Relaxed structures from a DFT study of the Σ59 (3 3 10)[1-10] symmetric tilt grain boundary in bcc Ta

They can include metastable forms and reference structures, such as a clean host or a free molecule. Learned potentials proposed many of the starting structures, and made any amorphous part.

One form of the boundary (Ta172), relaxed in r2SCAN:
172
Lattice="9.3474 0 0 4.6737 12.6924 0 0 0 26.6108" pbc="T T T"
Ta 4.664 9.145 0.242
Ta 9.357 9.145 0.242
Ta 2.337 1.361 0.471
Ta 7.011 1.434 0.486
Ta 4.671 6.346 0.794
Ta 9.351 6.346 0.794
Ta 7.011 11.258 1.103
Ta 11.684 11.332 1.118
Ta 4.664 3.547 1.346
Ta 9.357 3.547 1.346
Ta 7.011 8.525 1.826
Ta 11.684 8.524 1.773
Ta 4.705 0.758 2.033
Ta 9.316 0.758 2.033
Ta 2.337 5.654 2.277
Ta 7.011 5.704 2.263
Ta 4.687 10.61 2.671
Ta 9.334 10.61 2.671
Ta 2.337 2.81 2.838
Ta 7.011 2.891 2.902
Ta 4.646 7.844 3.285
Ta 9.375 7.844 3.285
Ta 2.337 0.043 3.352
Ta 7.011 0.165 3.501
Ta 4.692 5.032 3.718
Ta 9.329 5.032 3.718
Ta 11.684 10.054 4.244
Ta 4.58 2.278 4.635
Ta 9.441 2.278 4.635
Ta 11.684 7.177 4.718
Ta 7.011 7.288 4.741
Ta 7.011 10.251 4.744
Ta 4.472 12.09 5.027
Ta 9.549 12.09 5.027
Ta 2.337 4.245 5.131
Ta 7.011 4.367 5.173
Ta 4.521 9.268 5.828
Ta 9.5 9.268 5.828
Ta 2.337 0.539 5.94
Ta 7.011 1.587 5.947
Ta 4.669 6.494 6.069
Ta 9.352 6.494 6.069
Ta 4.747 1.023 7.447
Ta 9.274 1.023 7.447
Ta 2.337 2.799 7.447
Ta 5.174 3.781 7.447
Ta 8.848 3.781 7.447
Ta 2.337 5.639 7.447
Ta 7.011 5.893 7.447
Ta 11.684 8.426 7.447
Ta 7.011 8.65 7.447
Ta 5.631 11.151 7.447
Ta 8.39 11.151 7.447
Ta 11.684 11.491 7.447
Ta 4.669 6.494 8.825
Ta 9.352 6.494 8.825
Ta 7.011 1.587 8.947
Ta 2.337 0.539 8.954
Ta 4.521 9.268 9.067
Ta 9.5 9.268 9.067
Ta 7.011 4.367 9.721
Ta 2.337 4.245 9.763
Ta 4.472 12.09 9.867
Ta 9.549 12.09 9.867
Ta 11.684 7.177 10.176
Ta 7.011 7.288 10.153
Ta 7.011 10.251 10.15
Ta 4.58 2.278 10.259
Ta 9.441 2.278 10.259
Ta 11.684 10.054 10.65
Ta 4.692 5.032 11.176
Ta 9.329 5.032 11.176
Ta 7.011 0.165 11.393
Ta 2.337 0.043 11.542
Ta 4.646 7.844 11.609
Ta 9.375 7.844 11.609
Ta 7.011 2.891 11.992
Ta 2.337 2.81 12.056
Ta 4.687 10.61 12.223
Ta 9.334 10.61 12.223
Ta 2.337 5.654 12.617
Ta 7.011 5.704 12.631
Ta 4.705 0.758 12.861
Ta 9.316 0.758 12.861
Ta 7.011 8.525 13.068
Ta 11.684 8.524 13.121
Ta 4.664 3.547 13.548
Ta 9.357 3.547 13.548
Ta 7.011 11.258 13.791
Ta 11.684 11.332 13.776
Ta 4.671 6.346 14.1
Ta 9.351 6.346 14.1
Ta 2.337 1.361 14.423
Ta 7.011 1.434 14.408
Ta 4.664 9.145 14.652
Ta 9.357 9.145 14.652
Ta 2.337 4.169 15.078
Ta 7.011 4.168 15.132
Ta 4.705 11.935 15.339
Ta 9.316 11.935 15.339
Ta 7.011 6.989 15.569
Ta 11.684 7.039 15.583
Ta 4.687 2.082 15.977
Ta 9.334 2.082 15.977
Ta 11.684 9.882 16.144
Ta 7.011 9.801 16.207
Ta 4.646 4.848 16.591
Ta 9.375 4.848 16.591
Ta 11.684 12.649 16.657
Ta 7.011 12.527 16.806
Ta 4.692 7.661 17.024
Ta 9.329 7.661 17.024
Ta 2.337 2.638 17.55
Ta 4.58 10.415 17.941
Ta 9.441 10.415 17.941
Ta 7.011 2.441 18.049
Ta 7.011 5.404 18.047
Ta 2.337 5.516 18.023
Ta 4.472 0.603 18.332
Ta 9.549 0.603 18.332
Ta 11.684 8.448 18.437
Ta 7.011 8.325 18.478
Ta 4.521 3.424 19.133
Ta 9.5 3.424 19.133
Ta 11.684 12.153 19.246
Ta 7.011 11.105 19.253
Ta 4.669 6.199 19.374
Ta 9.352 6.199 19.374
Ta 2.337 1.201 20.753
Ta 5.631 1.542 20.753
Ta 8.39 1.542 20.753
Ta 7.011 4.042 20.753
Ta 2.337 4.267 20.753
Ta 7.011 6.799 20.753
Ta 11.684 7.053 20.753
Ta 5.174 8.912 20.753
Ta 8.848 8.912 20.753
Ta 11.684 9.894 20.753
Ta 4.747 11.669 20.753
Ta 9.274 11.669 20.753
Ta 4.669 6.199 22.131
Ta 9.352 6.199 22.131
Ta 7.011 11.105 22.252
Ta 11.684 12.153 22.259
Ta 4.521 3.424 22.372
Ta 9.5 3.424 22.372
Ta 7.011 8.325 23.027
Ta 11.684 8.448 23.068
Ta 4.472 0.603 23.173
Ta 9.549 0.603 23.173
Ta 7.011 2.441 23.456
Ta 7.011 5.404 23.458
Ta 2.337 5.516 23.482
Ta 4.58 10.415 23.564
Ta 9.441 10.415 23.564
Ta 2.337 2.638 23.955
Ta 4.692 7.661 24.481
Ta 9.329 7.661 24.481
Ta 7.011 12.527 24.699
Ta 11.684 12.649 24.848
Ta 4.646 4.848 24.914
Ta 9.375 4.848 24.914
Ta 7.011 9.801 25.298
Ta 11.684 9.882 25.361
Ta 4.687 2.082 25.528
Ta 9.334 2.082 25.528
Ta 7.011 6.989 25.936
Ta 11.684 7.039 25.923
Ta 4.705 11.935 26.166
Ta 9.316 11.935 26.166
Ta 2.337 4.169 26.427
Ta 7.011 4.168 26.373

One form of the boundary (Ta164), relaxed in r2SCAN:
164
Lattice="9.3474 0 0 4.6737 12.6924 0 0 0 25.3568" pbc="T T T"
Ta 4.674 4.188 0.119
Ta 9.347 4.257 0.221
Ta 4.674 1.424 0.616
Ta 6.982 9.245 0.554
Ta 11.713 9.245 0.554
Ta 9.347 1.541 0.744
Ta 7.025 6.41 1.039
Ta 11.67 6.41 1.039
Ta 4.674 11.45 1.535
Ta 2.433 3.647 1.905
Ta 6.914 3.647 1.905
Ta 4.674 8.573 1.98
Ta 9.347 8.682 2.019
Ta 9.347 11.637 2.036
Ta 2.131 0.777 2.303
Ta 7.216 0.777 2.303
Ta 4.674 5.61 2.421
Ta 9.347 5.748 2.475
Ta 6.858 10.654 3.106
Ta 11.837 10.654 3.106
Ta 4.674 1.916 3.215
Ta 9.347 2.96 3.224
Ta 7.001 7.885 3.35
Ta 11.694 7.885 3.35
Ta 9.347 0.163 4.725
Ta 2.262 2.398 4.725
Ta 7.086 2.398 4.725
Ta 4.674 4.173 4.725
Ta 7.509 5.159 4.725
Ta 11.186 5.159 4.725
Ta 4.674 7.026 4.725
Ta 9.347 7.296 4.725
Ta 4.674 9.81 4.725
Ta 9.347 10.042 4.725
Ta 7.966 12.533 4.725
Ta 10.729 12.533 4.725
Ta 7.001 7.885 6.101
Ta 11.694 7.885 6.101
Ta 4.674 1.916 6.236
Ta 9.347 2.96 6.227
Ta 6.858 10.654 6.345
Ta 11.837 10.654 6.345
Ta 4.674 5.61 7.03
Ta 9.347 5.748 6.976
Ta 2.131 0.777 7.148
Ta 7.216 0.777 7.148
Ta 9.347 8.682 7.431
Ta 9.347 11.637 7.415
Ta 2.433 3.647 7.545
Ta 6.914 3.647 7.545
Ta 4.674 8.573 7.47
Ta 4.674 11.45 7.915
Ta 7.025 6.41 8.412
Ta 11.67 6.41 8.412
Ta 9.347 1.541 8.707
Ta 4.674 1.424 8.834
Ta 6.982 9.245 8.897
Ta 11.713 9.245 8.897
Ta 9.347 4.257 9.23
Ta 4.674 4.188 9.332
Ta 7.011 12.015 9.506
Ta 11.684 12.015 9.506
Ta 9.347 7.102 9.848
Ta 4.674 7.058 9.877
Ta 2.303 2.145 10.179
Ta 7.044 2.145 10.179
Ta 9.347 9.949 10.341
Ta 4.674 9.908 10.407
Ta 2.34 4.93 10.754
Ta 7.007 4.93 10.754
Ta 0 0 11.065
Ta 4.674 0 11.065
Ta 7.014 7.763 11.376
Ta 11.681 7.763 11.376
Ta 9.347 2.785 11.722
Ta 4.674 2.743 11.788
Ta 6.977 10.548 11.951
Ta 11.718 10.548 11.951
Ta 4.674 5.591 12.281
Ta 9.347 5.635 12.253
Ta 2.337 0.678 12.623
Ta 7.01 0.678 12.623
Ta 9.347 8.504 12.797
Ta 4.674 8.436 12.899
Ta 2.309 3.448 13.233
Ta 7.039 3.448 13.233
Ta 9.347 11.268 13.295
Ta 4.674 11.151 13.422
Ta 2.351 6.282 13.718
Ta 6.996 6.282 13.718
Ta 9.347 1.242 14.214
Ta 7.107 9.046 14.584
Ta 11.588 9.046 14.584
Ta 4.674 1.055 14.714
Ta 4.674 4.011 14.698
Ta 9.347 4.119 14.659
Ta 6.805 11.916 14.981
Ta 11.89 11.916 14.981
Ta 9.347 7.082 15.099
Ta 4.674 6.944 15.154
Ta 2.184 2.039 15.784
Ta 7.163 2.039 15.784
Ta 4.674 9.733 15.903
Ta 9.347 10.777 15.893
Ta 2.327 4.808 16.028
Ta 7.02 4.808 16.028
Ta 3.293 0.16 17.404
Ta 6.055 0.16 17.404
Ta 4.674 2.651 17.404
Ta 9.347 2.882 17.404
Ta 4.674 5.397 17.404
Ta 9.347 5.666 17.404
Ta 2.835 7.534 17.404
Ta 6.513 7.534 17.404
Ta 9.347 8.519 17.404
Ta 6.936 10.295 17.404
Ta 11.759 10.295 17.404
Ta 4.674 12.53 17.404
Ta 2.327 4.808 18.779
Ta 7.02 4.808 18.779
Ta 4.674 9.733 18.905
Ta 9.347 10.777 18.915
Ta 2.184 2.039 19.023
Ta 7.163 2.039 19.023
Ta 4.674 6.944 19.654
Ta 9.347 7.082 19.708
Ta 6.805 11.916 19.827
Ta 11.89 11.916 19.827
Ta 4.674 1.055 20.094
Ta 4.674 4.011 20.11
Ta 9.347 4.119 20.149
Ta 7.107 9.046 20.224
Ta 11.588 9.046 20.224
Ta 9.347 1.242 20.594
Ta 2.351 6.282 21.09
Ta 6.996 6.282 21.09
Ta 4.674 11.151 21.385
Ta 9.347 11.268 21.513
Ta 2.309 3.448 21.575
Ta 7.039 3.448 21.575
Ta 4.674 8.436 21.908
Ta 9.347 8.504 22.011
Ta 2.337 0.678 22.185
Ta 7.01 0.678 22.185
Ta 4.674 5.591 22.526
Ta 9.347 5.635 22.555
Ta 6.977 10.548 22.857
Ta 11.718 10.548 22.857
Ta 4.674 2.743 23.02
Ta 9.347 2.785 23.085
Ta 7.014 7.763 23.432
Ta 11.681 7.763 23.432
Ta 0 0 23.743
Ta 4.674 0 23.743
Ta 2.34 4.93 24.054
Ta 7.007 4.93 24.054
Ta 4.674 9.908 24.401
Ta 9.347 9.949 24.466
Ta 2.303 2.145 24.629
Ta 7.044 2.145 24.629
Ta 4.674 7.058 24.931
Ta 9.347 7.102 24.96
Ta 7.011 12.015 25.301
Ta 11.684 12.015 25.301

One form of the boundary (Ta168), relaxed in r2SCAN:
168
Lattice="9.3474 0 0 0 12.6924 0 0 0 25.9699" pbc="T T T"
Ta 1.156 3.908 0.297
Ta 5.859 3.89 0.268
Ta 3.488 8.803 0.598
Ta 8.192 8.784 0.568
Ta 1.164 1.1 0.89
Ta 5.846 1.071 0.911
Ta 3.503 6.051 1.187
Ta 8.182 6.037 1.251
Ta 1.205 10.961 1.534
Ta 5.803 10.973 1.533
Ta 3.514 3.202 1.754
Ta 8.176 3.228 1.797
Ta 1.144 8.124 2.133
Ta 5.86 8.134 2.131
Ta 8.181 0.347 2.35
Ta 3.503 0.38 2.419
Ta 1.181 5.379 2.732
Ta 5.833 5.378 2.737
Ta 8.178 10.241 2.831
Ta 3.497 10.345 2.983
Ta 5.83 2.564 3.234
Ta 1.188 2.552 3.251
Ta 3.502 7.578 3.69
Ta 1.057 12.477 4.126
Ta 5.945 12.481 4.114
Ta 3.508 4.737 4.176
Ta 8.184 4.785 4.225
Ta 8.18 7.748 4.226
Ta 1.353 9.605 4.504
Ta 5.649 9.606 4.504
Ta 8.181 1.789 4.642
Ta 3.513 1.865 4.666
Ta 1.312 6.786 5.282
Ta 5.703 6.783 5.28
Ta 8.176 10.72 5.431
Ta 3.504 11.794 5.428
Ta 5.865 4.029 5.549
Ta 1.16 4.034 5.552
Ta 8.183 0.307 6.925
Ta 1.6 1.335 6.925
Ta 5.416 1.325 6.925
Ta 8.186 3.225 6.925
Ta 3.518 3.367 6.925
Ta 3.507 6.119 6.925
Ta 8.181 6.072 6.925
Ta 0.214 8.642 6.925
Ta 6.792 8.642 6.925
Ta 3.499 9.019 6.925
Ta 1.24 11.235 6.925
Ta 5.767 11.233 6.925
Ta 1.16 4.034 8.299
Ta 5.865 4.029 8.301
Ta 8.176 10.72 8.42
Ta 3.504 11.794 8.423
Ta 1.312 6.786 8.568
Ta 5.703 6.783 8.57
Ta 8.181 1.789 9.209
Ta 3.513 1.865 9.184
Ta 1.353 9.605 9.347
Ta 5.649 9.606 9.347
Ta 8.184 4.785 9.625
Ta 8.18 7.748 9.625
Ta 3.508 4.737 9.674
Ta 1.057 12.477 9.725
Ta 5.945 12.481 9.737
Ta 3.502 7.578 10.161
Ta 1.188 2.552 10.6
Ta 5.83 2.564 10.616
Ta 3.497 10.345 10.868
Ta 8.178 10.241 11.019
Ta 1.181 5.379 11.118
Ta 5.833 5.378 11.114
Ta 3.503 0.38 11.432
Ta 8.181 0.347 11.5
Ta 1.144 8.124 11.718
Ta 5.86 8.134 11.72
Ta 3.514 3.202 12.096
Ta 8.176 3.228 12.054
Ta 1.205 10.961 12.317
Ta 5.803 10.973 12.318
Ta 8.182 6.037 12.599
Ta 3.503 6.051 12.663
Ta 5.846 1.071 12.94
Ta 1.164 1.1 12.96
Ta 3.488 8.803 13.253
Ta 8.192 8.784 13.282
Ta 1.156 3.908 13.553
Ta 5.859 3.89 13.583
Ta 3.501 11.622 13.896
Ta 8.184 11.593 13.875
Ta 5.844 6.641 14.172
Ta 1.166 6.655 14.236
Ta 3.545 1.719 14.518
Ta 8.143 1.731 14.518
Ta 5.833 9.491 14.739
Ta 1.172 9.464 14.782
Ta 3.487 4.559 15.116
Ta 8.204 4.569 15.117
Ta 1.166 12.345 15.335
Ta 5.845 12.312 15.404
Ta 3.514 7.314 15.722
Ta 8.167 7.313 15.717
Ta 1.17 2.452 15.816
Ta 5.85 2.347 15.968
Ta 3.517 10.129 16.219
Ta 8.16 10.14 16.236
Ta 5.845 5.114 16.675
Ta 3.403 0.211 17.098
Ta 8.29 0.215 17.11
Ta 1.167 4.944 17.211
Ta 1.163 7.907 17.21
Ta 5.839 7.955 17.161
Ta 3.699 3.087 17.489
Ta 7.995 3.087 17.489
Ta 1.167 10.903 17.627
Ta 5.835 10.827 17.651
Ta 3.644 5.91 18.265
Ta 8.035 5.906 18.267
Ta 5.843 0.898 18.413
Ta 1.172 1.973 18.416
Ta 3.482 8.663 18.534
Ta 8.187 8.658 18.537
Ta 3.581 1.46 19.91
Ta 8.107 1.458 19.91
Ta 5.848 3.673 19.91
Ta 2.555 4.05 19.91
Ta 9.133 4.05 19.91
Ta 1.166 6.621 19.91
Ta 5.84 6.573 19.91
Ta 5.83 9.326 19.91
Ta 1.161 9.467 19.91
Ta 3.931 11.368 19.91
Ta 7.748 11.357 19.91
Ta 1.164 12.386 19.91
Ta 3.482 8.663 21.286
Ta 8.187 8.658 21.284
Ta 5.843 0.898 21.408
Ta 1.172 1.973 21.405
Ta 3.644 5.91 21.555
Ta 8.035 5.906 21.553
Ta 5.835 10.827 22.169
Ta 1.167 10.903 22.193
Ta 3.699 3.087 22.332
Ta 7.995 3.087 22.331
Ta 1.167 4.944 22.61
Ta 1.163 7.907 22.61
Ta 3.403 0.211 22.722
Ta 8.29 0.215 22.71
Ta 5.839 7.955 22.659
Ta 5.845 5.114 23.146
Ta 3.517 10.129 23.601
Ta 8.16 10.14 23.585
Ta 5.85 2.347 23.853
Ta 1.17 2.452 24.004
Ta 3.514 7.314 24.099
Ta 8.167 7.313 24.103
Ta 5.845 12.312 24.417
Ta 1.166 12.345 24.485
Ta 3.487 4.559 24.704
Ta 8.204 4.569 24.703
Ta 1.172 9.464 25.039
Ta 5.833 9.491 25.081
Ta 3.545 1.719 25.303
Ta 8.143 1.731 25.302
Ta 5.844 6.641 25.648
Ta 1.166 6.655 25.584
Ta 3.501 11.622 25.925
Ta 8.184 11.593 25.945

One form of the boundary (Ta88), relaxed in r2SCAN:
88
Lattice="4.6737 0 0 0 12.6924 0 0 0 27.2791" pbc="T T T"
Ta 0 0.699 0.3
Ta 2.337 5.665 0.355
Ta 0 10.56 0.592
Ta 2.337 2.911 1.236
Ta 0 7.834 1.326
Ta 2.337 0.061 1.74
Ta 0 5.077 1.977
Ta 2.337 9.982 2.222
Ta 0 2.232 2.714
Ta 2.337 7.201 2.836
Ta 0 12.1 3.216
Ta 2.337 4.394 3.54
Ta 0 9.314 3.741
Ta 2.337 1.564 4.237
Ta 0 6.529 4.384
Ta 2.337 11.479 4.711
Ta 0 3.706 5.053
Ta 2.337 8.681 5.274
Ta 0 0.946 5.763
Ta 2.337 5.869 5.914
Ta 0 10.801 6.209
Ta 2.337 3.033 6.637
Ta 0 7.973 6.803
Ta 2.337 0.277 7.248
Ta 0 5.194 7.323
Ta 2.337 10.119 7.678
Ta 0 2.546 8.404
Ta 2.337 7.319 8.441
Ta 0 12.323 8.672
Ta 2.337 4.467 8.897
Ta 0 9.279 9.081
Ta 0 6.361 9.767
Ta 2.337 1.839 9.881
Ta 2.337 11.693 10.02
Ta 2.337 5.691 11.226
Ta 2.337 8.61 11.232
Ta 0 10.622 11.249
Ta 0 0.787 11.319
Ta 0 3.633 11.457
Ta 0 6.381 12.589
Ta 2.337 11.302 12.646
Ta 2.337 1.42 12.801
Ta 0 9.088 13.363
Ta 2.337 4.158 13.461
Ta 0 11.994 13.94
Ta 2.337 7.028 13.994
Ta 0 2.132 14.232
Ta 2.337 9.781 14.876
Ta 0 4.858 14.966
Ta 2.337 12.631 15.38
Ta 0 7.615 15.617
Ta 2.337 2.71 15.862
Ta 0 10.461 16.353
Ta 2.337 5.492 16.476
Ta 0 0.593 16.855
Ta 2.337 8.299 17.18
Ta 0 3.378 17.381
Ta 2.337 11.128 17.876
Ta 0 6.163 18.024
Ta 2.337 1.213 18.35
Ta 0 8.986 18.693
Ta 2.337 4.011 18.913
Ta 0 11.747 19.402
Ta 2.337 6.823 19.553
Ta 0 1.891 19.848
Ta 2.337 9.66 20.277
Ta 0 4.719 20.443
Ta 2.337 12.415 20.888
Ta 0 7.498 20.963
Ta 2.337 2.574 21.317
Ta 0 10.147 22.043
Ta 2.337 5.373 22.081
Ta 0 0.37 22.311
Ta 2.337 8.225 22.537
Ta 0 3.414 22.721
Ta 0 6.332 23.407
Ta 2.337 10.853 23.521
Ta 2.337 0.999 23.66
Ta 0 2.07 24.889
Ta 2.337 4.082 24.872
Ta 2.337 7.001 24.866
Ta 0 11.906 24.958
Ta 0 9.059 25.096
Ta 0 6.312 26.229
Ta 2.337 1.39 26.286
Ta 2.337 11.272 26.441
Ta 0 3.604 27.002
Ta 2.337 8.534 27.1

One form of the boundary (Ta86), relaxed in r2SCAN:
86
Lattice="4.6737 0 0 0 12.6924 0 0 0 26.6621" pbc="T T T"
Ta 0.082 3.118 0.216
Ta 2.404 8.038 0.526
Ta 0.083 0.265 0.804
Ta 2.411 5.213 1.079
Ta 0.076 10.176 1.396
Ta 2.414 2.419 1.761
Ta 0.068 7.393 2.043
Ta 2.409 12.301 2.316
Ta 0.069 4.59 2.611
Ta 2.414 9.519 2.936
Ta 0.069 1.756 3.262
Ta 2.409 6.738 3.557
Ta 0.068 11.645 3.829
Ta 2.414 3.927 4.111
Ta 0.076 8.862 4.476
Ta 2.411 1.133 4.793
Ta 0.083 6.082 5.069
Ta 2.404 11.001 5.347
Ta 0.082 3.228 5.656
Ta 2.403 8.251 6.115
Ta 0.09 0.468 6.288
Ta 2.462 5.426 6.479
Ta 0.059 10.277 6.875
Ta 2.424 2.671 7.365
Ta 0.039 7.52 7.543
Ta 2.455 12.538 7.628
Ta 0.211 4.635 7.833
Ta 2.405 9.822 8.794
Ta 0.052 2.056 8.935
Ta 2.306 6.899 8.971
Ta 0.141 11.907 9.014
Ta 2.367 0.553 10.233
Ta 4.533 5.561 10.19
Ta 4.621 8.402 10.269
Ta 2.268 3.476 10.41
Ta 4.462 10.982 11.371
Ta 2.218 6.192 11.576
Ta 4.634 1.174 11.661
Ta 2.25 9.017 11.839
Ta 4.615 3.931 12.328
Ta 2.211 11.772 12.725
Ta 4.584 6.815 12.916
Ta 2.271 1.904 13.089
Ta 4.591 9.575 13.547
Ta 2.27 4.655 13.857
Ta 4.591 12.428 14.135
Ta 2.263 7.479 14.411
Ta 4.598 2.516 14.727
Ta 2.26 10.273 15.093
Ta 4.605 5.299 15.374
Ta 2.265 0.392 15.647
Ta 4.605 8.102 15.942
Ta 2.259 3.173 16.267
Ta 4.605 10.936 16.593
Ta 2.265 5.955 16.888
Ta 4.605 1.047 17.16
Ta 2.26 8.765 17.442
Ta 4.598 3.83 17.807
Ta 2.263 11.559 18.124
Ta 4.591 6.611 18.4
Ta 2.27 1.692 18.678
Ta 4.591 9.464 18.987
Ta 2.271 4.442 19.446
Ta 4.584 12.224 19.619
Ta 2.211 7.267 19.81
Ta 4.615 2.415 20.206
Ta 2.25 10.021 20.696
Ta 4.634 5.172 20.874
Ta 2.218 0.154 20.959
Ta 4.462 8.057 21.164
Ta 2.268 2.871 22.125
Ta 4.533 0.785 22.345
Ta 2.367 5.794 22.302
Ta 4.621 10.636 22.266
Ta 0.141 7.131 23.521
Ta 0.052 4.29 23.6
Ta 2.306 12.14 23.564
Ta 2.405 9.217 23.741
Ta 0.211 1.711 24.702
Ta 2.455 6.5 24.907
Ta 0.039 11.518 24.992
Ta 2.424 3.675 25.17
Ta 0.059 8.762 25.659
Ta 2.462 0.92 26.056
Ta 0.09 5.878 26.247
Ta 2.403 10.788 26.42

One form of the boundary (Ta82), relaxed in r2SCAN:
82
Lattice="4.6737 0 0 0 12.6924 0 0 0 25.2792" pbc="T T T"
Ta 2.582 10.5 0.179
Ta 0.245 2.799 0.476
Ta 2.727 7.697 0.752
Ta 0.193 12.675 1.023
Ta 2.71 4.914 1.429
Ta 0.197 9.919 1.741
Ta 2.5 2.141 1.971
Ta 0.541 7.094 2.254
Ta 2.5 11.959 2.508
Ta 0.319 4.314 3.058
Ta 2.407 9.172 3.174
Ta 0.097 1.505 3.309
Ta 3.287 6.325 3.811
Ta 4.579 8.823 4.63
Ta 2.361 0.763 4.682
Ta 2.364 3.614 4.67
Ta 0.025 11.573 4.713
Ta 1.452 6.526 5.447
Ta 4.614 1.734 5.999
Ta 2.135 9.463 6.065
Ta 4.363 4.519 6.291
Ta 2.167 12.183 6.916
Ta 4.137 7.304 7.007
Ta 2.191 2.35 7.367
Ta 4.44 10.129 7.539
Ta 1.978 5.128 7.879
Ta 4.486 0.198 8.347
Ta 1.939 7.916 8.514
Ta 4.44 3.014 8.846
Ta 2.081 10.689 9.147
Ta 4.324 5.794 9.416
Ta 2.12 0.847 9.805
Ta 4.342 8.587 10.043
Ta 2.047 3.68 10.359
Ta 4.433 11.374 10.666
Ta 2.005 6.462 10.96
Ta 4.435 1.534 11.318
Ta 2.043 9.239 11.598
Ta 4.351 4.332 11.884
Ta 2.115 12.055 12.191
Ta 4.314 7.125 12.5
Ta 2.091 2.192 12.819
Ta 4.428 9.894 13.115
Ta 1.947 4.995 13.391
Ta 4.48 0.017 13.663
Ta 1.964 7.778 14.069
Ta 4.477 2.773 14.38
Ta 2.173 10.552 14.611
Ta 4.133 5.599 14.893
Ta 2.174 0.734 15.147
Ta 4.355 8.378 15.698
Ta 2.267 3.52 15.814
Ta 4.577 11.188 15.948
Ta 1.387 6.368 16.45
Ta 0.095 3.869 17.27
Ta 2.31 9.078 17.31
Ta 2.312 11.929 17.322
Ta 4.648 1.12 17.352
Ta 3.221 6.166 18.086
Ta 0.059 10.958 18.638
Ta 2.539 3.23 18.704
Ta 0.311 8.173 18.931
Ta 2.507 0.51 19.556
Ta 0.536 5.389 19.647
Ta 2.483 10.343 20.006
Ta 0.234 2.564 20.178
Ta 2.696 7.564 20.519
Ta 0.188 12.495 20.987
Ta 2.735 4.776 21.154
Ta 0.234 9.678 21.485
Ta 2.592 2.003 21.787
Ta 0.35 6.898 22.056
Ta 2.554 11.845 22.445
Ta 0.332 4.106 22.683
Ta 2.627 9.012 22.999
Ta 0.241 1.318 23.305
Ta 2.669 6.231 23.6
Ta 0.239 11.159 23.957
Ta 2.63 3.454 24.238
Ta 0.323 8.36 24.524
Ta 2.559 0.637 24.83
Ta 0.36 5.567 25.14
